Relaxed surfaces of Ni3Ga2Sn (P-6m2)

Miller indices refer to the conventional cell with roughly a = 5.0 Å, c = 4.2 Å. A slab's termination, or an adsorbate's site, needn't be the most stable one. Unless it was free, the lattice is the bulk crystal's, which may come from another functional.

A (0001) slab (8 Ga, 12 Ni and 4 Sn atoms), relaxed in r2SCAN with the first 12 atoms held:
24
Lattice="4.9889 0 0 -2.4945 4.3205 0 0 0 28.8692" pbc="T T F"
Ga 0 0 11.308
Ni 2.494 0.032 11.308
Ni 1.275 2.145 11.308
Ni 3.714 2.145 11.308
Ga 2.494 1.44 13.393
Sn 0 2.88 13.393
Ga 0 0 15.477
Ni 2.494 0.032 15.477
Ni 1.275 2.145 15.477
Ni 3.714 2.145 15.477
Ga 2.494 1.44 17.561
Sn 0 2.88 17.561
Ga 0 0 6.977
Ni 2.494 0.028 7.232
Ni 1.272 2.146 7.232
Ni 3.717 2.146 7.232
Ga 2.494 1.44 9.219
Sn 0 2.88 9.234
Ni 2.494 0.012 19.634
Ni 1.258 2.154 19.634
Ni 3.731 2.154 19.634
Ga 0 0 19.714
Ga 2.494 1.44 21.635
Sn 0 2.88 21.892

A (10-10) slab (8 Ga, 12 Ni and 4 Sn atoms), relaxed in r2SCAN with the first 12 atoms held:
24
Lattice="4.1683 0 0 0 4.9889 0 0 0 30.122" pbc="T T F"
Sn 2.084 0 11.461
Ni 0 1.275 12.196
Ni 0 3.714 12.196
Ga 2.084 2.494 12.901
Ga 0 0 14.341
Ni 0 2.494 14.309
Sn 2.084 2.494 15.781
Ni 0 1.22 16.517
Ni 0 3.769 16.517
Ga 2.084 0 17.221
Ni 0 0 18.63
Ga 0 2.494 18.661
Sn 2.084 2.494 7.199
Ni 0 1.258 7.945
Ni 0 3.731 7.945
Ga 2.084 0 8.492
Ni 0 0 9.995
Ga 0 2.494 10.043
Sn 2.084 0 20.12
Ni 0 1.286 20.82
Ni 0 3.703 20.82
Ga 2.084 2.494 21.739
Ga 0 0 22.905
Ni 0 2.494 22.901

A (10-11) slab (10 Ga, 15 Ni and 5 Sn atoms), relaxed in r2SCAN with the first 11 atoms held:
30
Lattice="4.9889 0 0 2.4945 6.0035 0 0 0 28.2683" pbc="T T F"
Ni 2.494 5.811 11.607
Ga 4.989 5.788 11.629
Ga 4.989 2.268 12.129
Ni 3.769 4.222 13.14
Ni 6.209 4.222 13.14
Sn 4.989 0.195 14.129
Ga 2.494 2.679 14.629
Ni 4.989 2.702 14.607
Ga 4.989 5.162 15.129
Ni 1.275 1.113 16.139
Ni 3.714 1.113 16.139
Ni 3.756 4.495 7.427
Ni 6.222 4.495 7.427
Sn 2.494 0.614 7.869
Ga 4.989 2.82 8.618
Ni 2.494 2.951 8.643
Ga 2.494 5.45 9.175
Ni 1.234 1.322 10.126
Ni 3.755 1.322 10.126
Sn 2.494 3.299 11.143
Sn 4.989 3.109 17.089
Ga 2.494 5.636 17.67
Ni 4.989 5.627 17.681
Ga 2.494 2.028 18.133
Ni 3.728 4.026 19.092
Ni 6.25 4.026 19.092
Sn 4.989 5.941 20.416
Ni 2.494 2.378 20.48
Ga 4.989 2.479 20.523
Ga 2.494 4.689 21.061

A (20-21) slab (12 Ga, 18 Ni and 6 Sn atoms), relaxed in r2SCAN with the first 12 atoms held:
36
Lattice="4.9889 0 0 2.4945 9.3898 0 0 0 24.5093" pbc="T T F"
Ga 4.989 7.927 10.976
Ni 1.275 0.712 11.31
Ni 3.714 0.712 11.31
Ga 2.494 5.414 11.296
Ni 4.989 5.428 11.268
Sn 4.989 2.901 11.615
Ga 2.494 2.238 12.894
Ni 1.275 4.412 13.228
Ni 3.714 4.412 13.228
Ga 2.494 9.115 13.214
Ni 4.989 9.129 13.186
Sn 4.989 6.601 13.533
Ga 4.985 0.595 7.175
Sn 2.493 5.013 7.423
Ga 4.988 7.452 7.517
Ni 2.494 7.599 7.479
Ni 1.271 2.746 7.644
Ni 3.716 2.746 7.643
Ga 4.987 4.297 8.998
Ga 2.494 1.68 9.398
Ni 4.988 1.73 9.366
Ni 3.746 6.369 9.372
Ni 6.231 6.369 9.372
Sn 2.495 8.57 9.754
Ga 2.494 5.889 14.829
Ni 2.495 3.458 15.121
Ga 4.99 3.51 15.129
Ni 3.704 8.102 15.156
Ni 6.275 8.102 15.156
Sn 2.496 0.889 15.47
Ga 4.991 0.22 16.792
Ni 1.158 2.425 16.911
Ni 3.834 2.425 16.912
Ni 2.496 6.976 16.96
Ga 4.99 7.049 16.955
Sn 2.497 4.536 17.546
